Relaxed structures: Fm-3m Cs2PbCl6(111) on R-3m GeSb2Te4(0001)

1 cell of Cs2PbCl6(111) on 3 of GeSb2Te4(0001), with [1-10] along [10-10]; the film is strained by +0.6% and +0.6% in the plane and −0.2% along its normal. The learned potential PET-MAD placed the film on the substrate, for up to three pairs of terminations. DFT then relaxed up to 6 Å on each side of the interface, with the rest of the substrate held and the rest of the film rigid, and the same atoms of each slab alone.

The interface (24 Cl, 8 Cs, 6 Ge, 4 Pb, 12 Sb and 24 Te atoms), relaxed in r2SCAN+rVV10:
78
Lattice="0 7.3783 0 -6.3898 -3.6891 0 0 0 64" pbc="T T F"
Te -6.388 -1.229 7.622
Te -2.128 -1.229 7.622
Te -4.258 2.46 7.622
Sb -6.384 1.232 9.321
Sb -2.124 1.232 9.321
Sb -4.254 4.921 9.321
Te -6.388 -3.687 11.331
Te -4.258 0.002 11.331
Te -2.129 3.691 11.331
Ge -2.13 -1.23 12.988
Ge -4.26 2.459 12.988
Ge 0 2.459 12.988
Te -4.26 -2.459 14.677
Te -2.13 1.23 14.677
Te 0 4.919 14.677
Sb -4.26 0 16.685
Sb 0 0 16.685
Sb -2.13 3.689 16.685
Te -2.13 -1.23 18.385
Te -4.26 2.459 18.385
Te 0 2.459 18.385
Te -4.26 -2.459 21.34
Te -2.13 1.23 21.34
Te 0 4.919 21.34
Sb -4.26 0 23.041
Sb 0 0 23.041
Sb -2.13 3.689 23.041
Te -2.13 -1.23 25.049
Te -4.26 2.459 25.049
Te 0 2.459 25.049
Ge -4.26 -2.459 26.738
Ge -2.13 1.23 26.738
Ge 0 4.919 26.738
Te -4.255 0.004 28.397
Te -0.009 0 28.397
Te -2.127 3.684 28.398
Sb -6.357 -1.204 30.428
Sb -4.301 2.479 30.428
Sb -2.126 6.111 30.428
Te -2.134 1.239 32.043
Te 0 4.917 32.137
Te -4.263 -2.462 32.152
Cl -5.313 -0.815 35.36
Cl -5.311 2.848 35.407
Cl -2.097 4.682 35.383
Cs -2.108 0.978 35.777
Pb -6.37 0.995 36.848
Cl -4.307 0.988 38.382
Cl -1.002 2.884 38.373
Cs -4.234 4.68 38.436
Cl -1.019 6.455 38.392
Cl -6.316 -2.726 41.411
Cl -3.206 -0.912 41.416
Cs -6.367 0.975 41.395
Cl -3.188 2.871 41.414
Pb -4.24 4.664 42.886
Cl -5.285 -0.919 44.356
Cs -2.108 0.975 44.373
Cl -5.265 2.857 44.354
Cl -2.159 4.674 44.354
Cl -4.186 0.964 47.392
Cl -1.076 2.777 47.396
Cs -4.237 4.664 47.375
Cl -1.058 6.56 47.395
Pb -2.11 0.975 48.866
Cl -3.135 -0.832 50.334
Cl -0.029 0.985 50.334
Cl -3.155 2.77 50.336
Cs -6.368 0.975 50.353
Cs -2.103 0.981 53.346
Cl -5.33 -0.806 53.413
Cl -5.335 2.77 53.413
Cl -2.041 4.665 53.413
Pb -6.365 0.981 54.908
Cs -4.236 4.668 56.241
Cl -4.274 0.983 56.342
Cl -1.023 2.857 56.339
Cl -1.024 6.482 56.339

The strained slab of Fm-3m Cs2PbCl6(111) alone (24 Cl, 8 Cs and 4 Pb atoms), relaxed in r2SCAN+rVV10:
36
Lattice="0 7.3783 0 -6.3898 -3.6891 0 0 0 34.56" pbc="T T F"
Cl -5.311 -0.849 6.834
Cl -5.315 2.793 6.836
Cl -2.077 4.657 6.834
Cs -2.105 0.968 6.938
Pb -6.365 0.97 8.253
Cl -4.299 0.971 9.759
Cl -1.006 2.867 9.756
Cs -4.235 4.658 9.805
Cl -1.01 6.445 9.76
Cl -6.313 -2.737 12.814
Cl -3.204 -0.923 12.819
Cs -6.365 0.964 12.798
Cl -3.186 2.86 12.817
Pb -4.237 4.653 14.288
Cl -5.283 -0.93 15.758
Cs -2.105 0.963 15.776
Cl -5.263 2.846 15.757
Cl -2.157 4.663 15.757
Cl -4.183 0.952 18.794
Cl -1.074 2.766 18.799
Cs -4.235 4.653 18.778
Cl -1.056 6.549 18.797
Pb -2.107 0.964 20.268
Cl -3.133 -0.843 21.737
Cl -0.027 0.974 21.737
Cl -3.153 2.759 21.738
Cs -6.365 0.963 21.756
Cs -2.1 0.97 24.748
Cl -5.328 -0.817 24.816
Cl -5.333 2.759 24.815
Cl -2.039 4.654 24.815
Pb -6.362 0.97 26.31
Cs -4.234 4.657 27.643
Cl -4.271 0.971 27.744
Cl -1.02 2.846 27.742
Cl -1.022 6.471 27.741
